Relaxed structures from a DFT study of Mn at the coincidence interface of Cu(111) with Si-terminated 3C-SiC(111)

They can include metastable forms and reference structures, such as a clean host or a free molecule. Learned potentials proposed many of the starting structures, and made any amorphous part.

A periodic cell (C36Cu90MnSi36, net moment 4.2 μB), relaxed in r2SCAN with the first 31 atoms held:
163
Lattice="8.8487 2.1895 0 -6.3205 6.5684 0 0 0 24.6907" pbc="T T T"
Si -6.311 6.565 21.035
Si -2.102 2.193 21.056
Si 0.854 2.906 21.062
Si 3.801 3.646 21.059
Si -4.214 4.379 21.062
Si -1.255 5.106 21.078
Si 1.691 5.828 21.056
Si -3.354 7.295 21.056
Si -0.404 8.031 21.062
C 4.23 1.941 21.624
C 2.111 4.128 21.624
C 5.064 4.869 21.624
C 1.278 1.195 21.674
C 7.186 2.686 21.674
C -0.829 3.401 21.689
C -2.945 5.589 21.689
C 0.008 6.327 21.689
C 2.941 7.057 21.674
Cu 1.317 2.078 23.549
Cu -1.25 2.238 23.498
Cu 6.401 2.279 23.549
Cu -0.014 4.308 23.487
Cu -2.566 4.429 23.487
Cu -3.741 6.535 23.498
Cu 1.226 6.544 23.498
Cu -6.311 6.565 23.499
Cu -1.185 6.579 23.487
Cu 3.686 6.581 23.549
Cu 3.895 2.175 23.578
Cu 2.481 4.3 23.578
Cu 5.029 4.463 23.578
Cu -0.004 1.448 0.898
Cu 2.56 1.454 0.907
Cu 5.102 1.452 0.901
Cu -1.278 3.646 0.873
Cu 1.259 3.614 0.902
Cu 3.804 3.643 0.918
Cu 6.322 3.658 0.907
Cu -5.04 5.85 0.899
Cu 0.02 5.809 0.875
Cu 2.531 5.816 0.909
Cu -2.501 5.851 0.875
Cu 5.052 5.862 0.902
Cu 1.289 8.009 0.899
Cu -1.247 5.098 2.946
Cu 1.284 0.724 2.961
Cu -2.519 2.914 2.957
Cu 0.004 2.908 2.954
Cu 2.546 2.907 2.971
Cu 5.08 2.909 2.97
Cu 7.604 2.91 2.958
Cu -3.772 5.111 2.958
Cu 1.28 5.089 2.962
Cu 3.808 5.103 2.974
Cu -2.498 7.29 2.957
Cu 0.03 7.279 2.955
Cu 2.55 7.288 2.964
Cu -1.25 2.179 5.019
Cu 1.278 2.179 5.013
Cu 3.822 2.176 5.019
Cu 6.355 2.174 5.012
Cu -2.507 4.362 5.017
Cu 0.017 4.362 5.027
Cu 2.55 4.356 5.029
Cu 5.074 4.364 5.026
Cu 1.292 6.543 5.023
Cu -6.292 6.555 5.015
Cu -3.76 6.561 5.014
Cu -1.233 6.552 5.019
Cu 3.818 6.556 5.024
Cu 0.019 1.442 7.062
Cu 2.557 1.453 7.065
Cu 5.106 1.452 7.074
Cu -1.245 3.628 7.095
Cu 1.286 3.623 7.092
Cu 3.819 3.622 7.104
Cu 6.342 3.636 7.077
Cu -5.015 5.826 7.066
Cu -2.492 5.814 7.078
Cu 0.029 5.812 7.096
Cu 2.559 5.804 7.084
Cu 5.075 5.816 7.093
Cu 1.306 8.002 7.06
Cu 1.276 0.712 9.109
Cu 0.015 2.873 9.146
Cu 7.596 2.89 9.103
Cu -3.76 5.082 9.146
Cu 0.084 7.264 9.138
Cu 2.585 7.263 9.105
Cu -2.514 2.914 9.16
Cu 2.548 2.911 9.18
Cu 5.096 2.936 9.175
Cu -1.206 5.064 9.182
Cu 1.301 5.06 9.16
Cu 3.813 5.075 9.178
Mn -2.47 7.293 9.191
Cu 2.544 8.725 11.118
Cu -1.294 2.122 11.188
Cu 6.337 2.084 11.2
Cu 1.251 2.185 11.217
Cu 1.372 6.493 11.182
Cu -3.793 6.584 11.227
Cu 3.884 6.559 11.21
Cu 0.029 4.318 11.281
Cu 2.585 4.348 11.347
Cu 5.096 4.338 11.347
Cu -2.487 4.378 11.269
Cu -1.173 6.499 11.3
Cu 3.818 2.152 11.399
Si 0.84 2.941 13.449
Si 6.749 4.367 13.447
Si -1.256 5.105 13.438
Si -6.311 6.568 13.443
Si 2.944 0.741 13.467
Si 3.801 3.658 13.473
Si -4.184 4.382 13.452
Si 1.705 5.845 13.45
Si -0.422 8.01 13.453
C 1.261 1.23 14.108
C 4.219 1.947 14.113
C 7.167 2.665 14.103
C -0.845 3.405 14.114
C 2.113 4.143 14.117
C 5.071 4.868 14.117
C -2.935 5.606 14.114
C 0.012 6.317 14.114
C 2.97 7.058 14.107
Si 1.267 1.222 16.003
Si 4.219 1.947 16.015
Si 7.169 2.67 15.999
Si -0.839 3.405 16.008
Si 2.115 4.139 16.015
Si 5.067 4.865 16.014
Si -2.94 5.599 16.01
Si 0.009 6.322 16.009
Si 2.963 7.056 16
C -0.419 1.701 16.628
C 2.534 2.433 16.634
C 5.487 3.161 16.634
C -2.521 3.896 16.639
C 0.427 4.619 16.639
C 3.381 5.354 16.635
C -4.627 6.087 16.627
C -1.674 6.813 16.638
C 1.275 7.539 16.627
Si -0.415 1.701 18.522
Si 2.537 2.43 18.532
Si 5.487 3.162 18.531
Si -2.522 3.894 18.537
Si 0.428 4.617 18.537
Si 3.378 5.351 18.531
Si -4.626 6.082 18.521
Si -1.673 6.811 18.537
Si 1.273 7.539 18.521
C 3.801 3.647 19.145
C -6.312 6.567 19.142
C -2.094 2.19 19.152
C 0.848 2.91 19.154
C -4.21 4.384 19.154
C -1.256 5.107 19.17
C 1.689 5.84 19.152
C -3.363 7.291 19.152
C -0.405 8.028 19.154

A periodic cell (C36Cu90MnSi36, net moment 4 μB), relaxed in r2SCAN with the first 31 atoms held:
163
Lattice="8.8487 2.1895 0 -6.3205 6.5684 0 0 0 24.6907" pbc="T T T"
Si -6.311 6.565 21.035
Si -2.102 2.193 21.056
Si 0.854 2.906 21.062
Si 3.801 3.646 21.059
Si -4.214 4.379 21.062
Si -1.255 5.106 21.078
Si 1.691 5.828 21.056
Si -3.354 7.295 21.056
Si -0.404 8.031 21.062
C 4.23 1.941 21.624
C 2.111 4.128 21.624
C 5.064 4.869 21.624
C 1.278 1.195 21.674
C 7.186 2.686 21.674
C -0.829 3.401 21.689
C -2.945 5.589 21.689
C 0.008 6.327 21.689
C 2.941 7.057 21.674
Cu 1.317 2.078 23.549
Cu -1.25 2.238 23.498
Cu 6.401 2.279 23.549
Cu -0.014 4.308 23.487
Cu -2.566 4.429 23.487
Cu -3.741 6.535 23.498
Cu 1.226 6.544 23.498
Cu -6.311 6.565 23.499
Cu -1.185 6.579 23.487
Cu 3.686 6.581 23.549
Cu 3.895 2.175 23.578
Cu 2.481 4.3 23.578
Cu 5.029 4.463 23.578
Cu 0.001 1.449 0.899
Cu 2.566 1.455 0.907
Cu 5.108 1.453 0.903
Cu -1.27 3.647 0.875
Cu 1.265 3.614 0.901
Cu 3.811 3.644 0.918
Cu 6.329 3.66 0.908
Cu 0.027 5.81 0.875
Cu 2.538 5.815 0.906
Cu -5.034 5.852 0.897
Cu -2.494 5.852 0.875
Cu 5.061 5.864 0.9
Cu 1.295 8.01 0.899
Cu -1.233 5.101 2.947
Cu 1.296 0.725 2.961
Cu -2.504 2.92 2.959
Cu 0.019 2.907 2.957
Cu 2.56 2.906 2.97
Cu 5.092 2.91 2.973
Cu 7.613 2.909 2.961
Cu -3.76 5.117 2.954
Cu 1.294 5.09 2.958
Cu 3.826 5.106 2.967
Cu -2.484 7.292 2.961
Cu 0.041 7.281 2.959
Cu 2.562 7.287 2.957
Cu -1.232 2.18 5.016
Cu 1.304 2.176 5.016
Cu 3.842 2.178 5.029
Cu 6.367 2.173 5.025
Cu -2.491 4.378 5.016
Cu 0.041 4.363 5.02
Cu 2.58 4.361 5.013
Cu 5.098 4.37 5.026
Cu -6.279 6.548 5.005
Cu 1.31 6.542 5.02
Cu -3.742 6.566 5.021
Cu -1.213 6.555 5.03
Cu 3.838 6.558 5.016
Cu 0.047 1.428 7.046
Cu 5.121 1.448 7.1
Cu 2.59 1.454 7.088
Cu -1.228 3.642 7.076
Cu 1.335 3.628 7.07
Cu 3.856 3.631 7.102
Cu 6.369 3.638 7.087
Cu -4.995 5.824 7.058
Cu -2.47 5.836 7.095
Cu 0.059 5.806 7.099
Cu 2.591 5.808 7.074
Cu 5.103 5.828 7.088
Cu 1.321 7.994 7.062
Cu 1.354 0.699 9.109
Cu 7.629 2.865 9.105
Cu -3.717 5.1 9.139
Cu 0.079 7.258 9.147
Cu 2.614 7.273 9.101
Cu -2.51 2.902 9.161
Mn 0.059 2.885 9.159
Cu 2.63 2.898 9.187
Cu 5.129 2.904 9.185
Cu -1.212 5.105 9.182
Cu 1.344 5.083 9.158
Cu 3.848 5.086 9.171
Cu -2.437 7.3 9.167
Cu -6.262 6.55 11.116
Cu -1.284 2.113 11.21
Cu 6.376 2.095 11.22
Cu 1.4 6.512 11.184
Cu -3.717 6.605 11.187
Cu 3.924 6.577 11.196
Cu 1.302 2.171 11.258
Cu 0.065 4.349 11.304
Cu -2.448 4.379 11.268
Cu 2.613 4.36 11.33
Cu -1.169 6.527 11.28
Cu 3.855 2.163 11.37
Cu 5.118 4.346 11.353
Si 2.937 0.74 13.448
Si -1.266 5.111 13.437
Si 1.697 5.843 13.449
Si 2.524 8.756 13.442
Si 0.83 2.944 13.466
Si 3.796 3.653 13.47
Si -4.19 4.381 13.45
Si 6.739 4.364 13.453
Si -0.431 8.007 13.458
C 1.253 1.228 14.102
C 4.21 1.944 14.113
C 7.158 2.661 14.11
C -0.855 3.408 14.115
C 2.109 4.142 14.118
C 5.061 4.866 14.119
C -2.944 5.607 14.112
C 0.005 6.315 14.117
C 2.964 7.056 14.104
Si 1.262 1.221 16
Si 4.214 1.946 16.014
Si 7.163 2.668 16.002
Si -0.845 3.406 16.01
Si 2.112 4.139 16.017
Si 5.061 4.864 16.015
Si -2.945 5.6 16.007
Si 0.005 6.321 16.01
Si 2.958 7.055 15.999
C -0.423 1.701 16.627
C 2.529 2.432 16.634
C 5.482 3.16 16.635
C -2.527 3.896 16.638
C 0.423 4.619 16.64
C 3.376 5.354 16.636
C -4.632 6.087 16.626
C -1.679 6.812 16.639
C 1.271 7.537 16.629
Si -0.417 1.701 18.521
Si 2.534 2.429 18.531
Si 5.484 3.162 18.532
Si -2.525 3.894 18.537
Si 0.426 4.617 18.537
Si 3.375 5.351 18.532
Si -4.629 6.082 18.52
Si -1.676 6.811 18.537
Si 1.271 7.538 18.522
C 3.798 3.647 19.146
C -6.314 6.566 19.143
C -2.096 2.19 19.152
C 0.846 2.909 19.154
C -4.213 4.384 19.154
C -1.258 5.107 19.17
C 1.687 5.839 19.153
C -3.365 7.291 19.152
C -0.407 8.027 19.155

A slab (C36Cu90MnSi36, net moment 10.7 μB), relaxed in r2SCAN with the first 31 atoms held:
163
Lattice="8.8487 2.1895 0 -6.3205 6.5684 0 0 0 35.41" pbc="T T F"
Si -2.102 2.193 14.074
Si 0.854 2.906 14.081
Si 3.801 3.646 14.077
Si -4.214 4.379 14.081
Si -1.255 5.105 14.096
Si 1.691 5.828 14.074
Si -6.311 6.565 14.053
Si -3.354 7.295 14.074
Si -0.404 8.031 14.081
C 4.23 1.941 14.643
C 2.111 4.127 14.643
C 5.064 4.869 14.643
C 1.278 1.195 14.693
C 7.186 2.686 14.693
C -0.829 3.401 14.708
C -2.944 5.589 14.708
C 0.008 6.327 14.708
C 2.941 7.057 14.693
Cu -1.25 2.238 16.516
Cu -0.014 4.308 16.505
Cu -2.566 4.429 16.505
Cu -3.741 6.535 16.516
Cu 1.226 6.544 16.516
Cu -6.311 6.565 16.517
Cu -1.185 6.579 16.505
Cu 1.317 2.078 16.568
Cu 3.895 2.175 16.596
Cu 6.401 2.278 16.568
Cu 2.481 4.3 16.596
Cu 5.029 4.463 16.596
Cu 3.686 6.581 16.568
Si -2.099 2.188 6.505
Si 0.851 2.918 6.506
Si 3.801 3.646 6.503
Si -4.202 4.375 6.506
Si -1.255 5.105 6.501
Si 1.693 5.833 6.505
Si -6.311 6.565 6.502
Si -3.36 7.295 6.505
Si -0.414 8.023 6.506
C 1.273 1.213 7.109
C 4.223 1.943 7.118
C 7.172 2.673 7.11
C -0.834 3.403 7.114
C 2.116 4.132 7.118
C 5.065 4.862 7.118
C -2.94 5.592 7.114
C 0.009 6.321 7.114
C 2.959 7.051 7.109
Si 1.274 1.214 9.018
Si 4.223 1.943 9.024
Si 7.171 2.673 9.018
Si -0.835 3.403 9.023
Si 2.116 4.132 9.024
Si 5.065 4.863 9.024
Si -2.939 5.593 9.023
Si 0.009 6.321 9.023
Si 2.959 7.051 9.018
C -0.412 1.699 9.636
C 2.536 2.427 9.643
C 5.489 3.159 9.643
C -2.519 3.891 9.647
C 0.429 4.618 9.647
C 3.379 5.35 9.643
C -4.627 6.079 9.636
C -1.675 6.807 9.647
C 1.274 7.538 9.636
Si -0.412 1.701 11.539
Si 2.538 2.428 11.547
Si 5.488 3.161 11.547
Si 3.378 5.349 11.547
Si -4.625 6.078 11.538
Si 1.272 7.538 11.539
Si -2.521 3.892 11.553
Si 0.429 4.616 11.553
Si -1.673 6.808 11.553
C -2.092 2.188 12.164
C 0.85 2.909 12.166
C 3.801 3.646 12.157
C -4.209 4.381 12.166
C -1.255 5.105 12.182
C 1.69 5.839 12.164
C -6.311 6.565 12.155
C -3.363 7.289 12.164
C -0.406 8.026 12.166
Cu -0.008 1.449 18.612
Cu 2.555 1.456 18.62
Cu 5.098 1.454 18.614
Cu -1.278 3.648 18.586
Cu 1.257 3.616 18.613
Cu 3.802 3.643 18.629
Cu 6.32 3.659 18.621
Cu 0.018 5.812 18.586
Cu 2.53 5.815 18.619
Cu -5.044 5.852 18.61
Cu -2.505 5.853 18.587
Cu 5.052 5.863 18.612
Cu 1.287 8.01 18.613
Cu 1.27 0.723 20.68
Cu -2.524 2.917 20.675
Cu -0.004 2.906 20.671
Cu 2.533 2.908 20.687
Cu 5.068 2.907 20.69
Cu 7.591 2.907 20.681
Cu -3.785 5.113 20.67
Cu -1.257 5.101 20.66
Cu 1.269 5.092 20.674
Cu 3.804 5.103 20.685
Cu -2.512 7.291 20.676
Cu 0.017 7.282 20.674
Cu 2.539 7.285 20.678
Cu -1.264 2.175 22.738
Cu 1.263 2.175 22.74
Cu 3.797 2.176 22.744
Cu 6.327 2.172 22.745
Cu -2.529 4.373 22.729
Cu 0 4.363 22.734
Cu 2.537 4.368 22.733
Cu 5.064 4.367 22.742
Cu 1.268 6.548 22.741
Cu -3.787 6.56 22.741
Cu -1.257 6.553 22.74
Cu 3.799 6.558 22.74
Cu 2.531 8.736 22.738
Cu -0.002 1.435 24.796
Cu 5.057 1.446 24.81
Cu 2.524 1.451 24.812
Cu -1.275 3.642 24.794
Cu 1.274 3.642 24.796
Cu 3.799 3.638 24.805
Cu 6.326 3.636 24.812
Cu -5.053 5.825 24.804
Cu -2.53 5.831 24.805
Cu 0 5.819 24.812
Cu 2.532 5.827 24.804
Cu 5.055 5.827 24.803
Cu 1.264 8.007 24.807
Cu 1.282 0.695 26.872
Cu -2.557 2.891 26.873
Mn -0.004 2.902 26.916
Cu 2.551 2.906 26.874
Cu 5.06 2.897 26.869
Cu 7.572 2.875 26.873
Cu -3.79 5.082 26.863
Cu -1.283 5.109 26.874
Cu 1.268 5.117 26.874
Cu 3.782 5.092 26.864
Cu -2.532 7.287 26.868
Cu -0.009 7.274 26.869
Cu 2.534 7.286 26.864
Cu 3.796 2.166 28.919
Cu 6.311 2.164 28.919
Cu -2.525 4.352 28.911
Cu 2.52 4.358 28.912
Cu 5.042 4.354 28.915
Cu -3.786 6.539 28.911
Cu 3.791 6.548 28.907
Cu -1.267 6.554 28.919
Cu 1.266 6.561 28.913
Cu 2.528 8.744 28.91
Cu -1.282 2.16 28.975
Cu 1.276 2.161 28.975
Cu -0.001 4.377 28.976

A slab (C36Cu90MnSi36, net moment 11 μB), relaxed in r2SCAN with the first 31 atoms held:
163
Lattice="8.8487 2.1895 0 -6.3205 6.5684 0 0 0 35.41" pbc="T T F"
Si -2.102 2.193 14.074
Si 0.854 2.906 14.081
Si 3.801 3.646 14.077
Si -4.214 4.379 14.081
Si -1.255 5.105 14.096
Si 1.691 5.828 14.074
Si -6.311 6.565 14.053
Si -3.354 7.295 14.074
Si -0.404 8.031 14.081
C 4.23 1.941 14.643
C 2.111 4.127 14.643
C 5.064 4.869 14.643
C 1.278 1.195 14.693
C 7.186 2.686 14.693
C -0.829 3.401 14.708
C -2.944 5.589 14.708
C 0.008 6.327 14.708
C 2.941 7.057 14.693
Cu -1.25 2.238 16.516
Cu -0.014 4.308 16.505
Cu -2.566 4.429 16.505
Cu -3.741 6.535 16.516
Cu 1.226 6.544 16.516
Cu -6.311 6.565 16.517
Cu -1.185 6.579 16.505
Cu 1.317 2.078 16.568
Cu 3.895 2.175 16.596
Cu 6.401 2.278 16.568
Cu 2.481 4.3 16.596
Cu 5.029 4.463 16.596
Cu 3.686 6.581 16.568
Si -2.099 2.188 6.505
Si 0.851 2.918 6.506
Si 3.801 3.646 6.503
Si -4.202 4.375 6.506
Si -1.255 5.105 6.501
Si 1.693 5.833 6.505
Si -6.311 6.565 6.502
Si -3.36 7.295 6.506
Si -0.414 8.023 6.505
C 1.273 1.213 7.11
C 4.223 1.943 7.118
C 7.172 2.673 7.11
C -0.834 3.403 7.114
C 2.116 4.132 7.118
C 5.065 4.862 7.118
C -2.94 5.592 7.114
C 0.009 6.321 7.114
C 2.959 7.051 7.11
Si 1.274 1.213 9.018
Si 4.223 1.943 9.024
Si 7.171 2.673 9.018
Si -0.835 3.403 9.023
Si 2.116 4.132 9.024
Si 5.065 4.863 9.024
Si -2.939 5.593 9.023
Si 0.009 6.321 9.023
Si 2.959 7.051 9.018
C -0.412 1.699 9.637
C 2.536 2.427 9.643
C 5.489 3.159 9.643
C -2.519 3.891 9.647
C 0.429 4.618 9.647
C 3.379 5.35 9.643
C -4.627 6.079 9.636
C -1.675 6.807 9.647
C 1.274 7.538 9.636
Si -0.412 1.7 11.539
Si 2.538 2.428 11.547
Si 5.488 3.161 11.547
Si 3.378 5.349 11.547
Si -4.625 6.078 11.538
Si 1.272 7.538 11.538
Si -2.521 3.892 11.553
Si 0.429 4.616 11.553
Si -1.673 6.808 11.553
C -2.092 2.188 12.164
C 0.85 2.909 12.166
C 3.801 3.646 12.157
C -4.209 4.381 12.166
C -1.255 5.105 12.182
C 1.69 5.839 12.164
C -6.311 6.565 12.155
C -3.363 7.289 12.164
C -0.405 8.026 12.166
Cu -0.008 1.45 18.612
Cu 2.555 1.457 18.621
Cu 5.098 1.454 18.613
Cu -1.278 3.648 18.587
Cu 1.257 3.617 18.613
Cu 3.802 3.644 18.629
Cu 6.319 3.659 18.621
Cu 0.018 5.812 18.586
Cu 2.531 5.817 18.62
Cu -5.043 5.852 18.612
Cu -2.505 5.853 18.586
Cu 5.051 5.863 18.614
Cu 1.287 8.01 18.612
Cu 1.27 0.724 20.68
Cu -2.525 2.916 20.674
Cu -0.003 2.907 20.671
Cu 2.534 2.909 20.688
Cu 5.067 2.908 20.689
Cu 7.591 2.907 20.68
Cu -3.783 5.113 20.673
Cu -1.257 5.102 20.659
Cu 1.269 5.093 20.674
Cu 3.801 5.103 20.688
Cu -2.513 7.292 20.675
Cu 0.017 7.282 20.672
Cu 2.539 7.289 20.68
Cu -1.264 2.175 22.736
Cu 1.264 2.176 22.742
Cu 3.797 2.176 22.746
Cu 6.326 2.172 22.742
Cu -2.525 4.369 22.732
Cu 0 4.364 22.732
Cu 2.531 4.365 22.741
Cu 5.061 4.366 22.741
Cu -3.786 6.559 22.74
Cu -1.257 6.555 22.736
Cu 1.27 6.551 22.738
Cu 3.799 6.559 22.74
Cu 2.532 8.743 22.743
Cu 0 1.447 24.801
Cu 2.529 1.449 24.811
Cu 5.057 1.447 24.812
Cu -1.265 3.637 24.794
Cu 1.264 3.637 24.802
Cu 3.792 3.636 24.811
Cu 6.32 3.634 24.802
Cu -5.054 5.828 24.805
Cu -2.526 5.828 24.802
Cu 0.001 5.826 24.801
Cu 2.53 5.826 24.805
Cu 5.057 5.825 24.8
Cu 1.265 8.013 24.806
Cu 1.262 0.714 26.861
Cu -2.529 2.901 26.852
Cu -0.006 2.903 26.851
Cu 2.53 2.898 26.879
Cu 5.049 2.897 26.88
Cu 7.584 2.901 26.855
Cu -3.793 5.086 26.855
Cu -1.267 5.087 26.852
Cu 1.259 5.092 26.856
Cu 3.79 5.088 26.863
Cu -2.532 7.284 26.879
Cu -0.005 7.279 26.863
Cu 2.528 7.28 26.863
Cu -1.278 2.171 28.899
Cu 1.225 2.163 28.904
Cu 6.352 2.172 28.906
Cu 0.001 4.348 28.9
Cu -2.523 4.365 28.9
Cu 2.505 4.387 28.906
Cu 5.065 4.392 28.906
Cu -3.81 6.515 28.904
Cu -1.243 6.521 28.905
Cu 3.784 6.541 28.907
Cu 1.26 6.557 28.907
Cu 2.533 8.735 28.906
Mn 3.789 2.168 29.147

A slab (C36Cu91MnSi36, net moment 7.5 μB), relaxed in r2SCAN with the first 31 atoms held:
164
Lattice="8.8487 2.1895 0 -6.3205 6.5684 0 0 0 35.41" pbc="T T F"
Si -2.102 2.193 14.074
Si 0.854 2.906 14.081
Si 3.801 3.646 14.077
Si -4.214 4.379 14.081
Si -1.255 5.105 14.096
Si 1.691 5.828 14.074
Si -6.311 6.565 14.053
Si -3.354 7.295 14.074
Si -0.404 8.031 14.081
C 4.23 1.941 14.643
C 2.111 4.127 14.643
C 5.064 4.869 14.643
C 1.278 1.195 14.693
C 7.186 2.686 14.693
C -0.829 3.401 14.708
C -2.944 5.589 14.708
C 0.008 6.327 14.708
C 2.941 7.057 14.693
Cu -1.25 2.238 16.516
Cu -0.014 4.308 16.505
Cu -2.566 4.429 16.505
Cu -3.741 6.535 16.516
Cu 1.226 6.544 16.516
Cu -6.311 6.565 16.517
Cu -1.185 6.579 16.505
Cu 1.317 2.078 16.568
Cu 3.895 2.175 16.596
Cu 6.401 2.278 16.568
Cu 2.481 4.3 16.596
Cu 5.029 4.463 16.596
Cu 3.686 6.581 16.568
Mn 2.13 4.135 4.673
Si 2.954 0.739 6.489
Si -2.098 2.193 6.516
Si 0.875 2.944 6.473
Si 3.762 3.67 6.507
Si -1.245 5.099 6.49
Si 1.714 5.79 6.508
Si -6.306 6.566 6.515
Si 4.635 6.554 6.471
Si -0.416 8.022 6.507
C 1.271 1.223 7.101
C 4.221 1.955 7.098
C 7.172 2.673 7.102
C -0.827 3.402 7.109
C 5.062 4.86 7.11
C -2.941 5.593 7.077
C 0.021 6.318 7.095
C 2.955 7.046 7.098
C 2.111 4.126 7.245
Si 1.274 1.218 9.012
Si 4.221 1.947 9.017
Si 7.172 2.673 9.017
Si -0.831 3.404 9.018
Si 5.062 4.863 9.022
Si -2.94 5.592 9.001
Si 0.013 6.317 9.016
Si 2.958 7.047 9.014
Si 2.113 4.129 9.079
C -0.412 1.699 9.634
C 5.488 3.16 9.639
C -2.52 3.893 9.636
C -4.625 6.079 9.625
C -1.675 6.808 9.63
C 1.274 7.538 9.633
C 2.539 2.418 9.662
C 0.42 4.621 9.667
C 3.384 5.355 9.663
Si -0.411 1.701 11.537
Si 5.487 3.161 11.545
Si -2.522 3.894 11.547
Si -4.624 6.077 11.533
Si -1.674 6.808 11.545
Si 1.272 7.537 11.537
Si 2.54 2.422 11.555
Si 0.424 4.618 11.56
Si 3.382 5.353 11.555
C -2.092 2.189 12.161
C 0.849 2.909 12.17
C 3.802 3.646 12.161
C -4.207 4.383 12.17
C -1.259 5.107 12.184
C 1.69 5.84 12.168
C -6.311 6.565 12.152
C -3.362 7.285 12.166
C -0.406 8.026 12.163
Cu -0.008 1.45 18.612
Cu 2.555 1.457 18.62
Cu 5.098 1.454 18.613
Cu -1.278 3.648 18.587
Cu 1.256 3.617 18.613
Cu 3.802 3.644 18.629
Cu 6.32 3.659 18.621
Cu 0.018 5.812 18.587
Cu 2.531 5.816 18.621
Cu -5.043 5.852 18.612
Cu -2.505 5.853 18.586
Cu 5.051 5.862 18.614
Cu 1.287 8.011 18.612
Cu 1.27 0.724 20.68
Cu -2.525 2.917 20.675
Cu -0.004 2.907 20.672
Cu 2.532 2.909 20.686
Cu 5.068 2.908 20.688
Cu 7.591 2.907 20.681
Cu -3.783 5.111 20.673
Cu -1.257 5.101 20.66
Cu 1.268 5.093 20.674
Cu 3.8 5.103 20.688
Cu -2.513 7.291 20.674
Cu 0.017 7.282 20.672
Cu 2.539 7.289 20.681
Cu -1.264 2.176 22.739
Cu 1.263 2.176 22.741
Cu 3.796 2.176 22.74
Cu 6.327 2.173 22.741
Cu -2.525 4.369 22.735
Cu -0.001 4.364 22.735
Cu 2.53 4.366 22.74
Cu 5.061 4.367 22.74
Cu -3.786 6.558 22.739
Cu -1.258 6.554 22.735
Cu 1.269 6.552 22.739
Cu 3.798 6.558 22.741
Cu 2.532 8.744 22.744
Cu -0.002 1.448 24.804
Cu 2.527 1.448 24.803
Cu 5.056 1.446 24.805
Cu -1.266 3.637 24.802
Cu 1.263 3.637 24.804
Cu 3.792 3.637 24.803
Cu 6.319 3.635 24.804
Cu -5.055 5.827 24.805
Cu -2.527 5.827 24.803
Cu 0 5.825 24.804
Cu 2.529 5.826 24.805
Cu 5.056 5.826 24.804
Cu 1.264 8.013 24.806
Cu 1.259 0.712 26.86
Cu -2.532 2.9 26.861
Cu -0.005 2.901 26.86
Cu 2.524 2.9 26.861
Cu 5.052 2.9 26.862
Cu 7.579 2.898 26.861
Cu -3.795 5.09 26.86
Cu -1.268 5.088 26.861
Cu 1.261 5.089 26.862
Cu 3.789 5.089 26.862
Cu -2.532 7.278 26.861
Cu -0.004 7.277 26.862
Cu 2.526 7.279 26.861
Cu -1.268 2.168 28.902
Cu 1.259 2.17 28.902
Cu 3.788 2.168 28.903
Cu 6.315 2.167 28.904
Cu -2.532 4.357 28.903
Cu -0.003 4.358 28.904
Cu 2.525 4.358 28.904
Cu 5.053 4.357 28.904
Cu -3.797 6.548 28.901
Cu -1.268 6.547 28.904
Cu 1.261 6.548 28.904
Cu 3.789 6.547 28.903
Cu 2.523 8.737 28.902
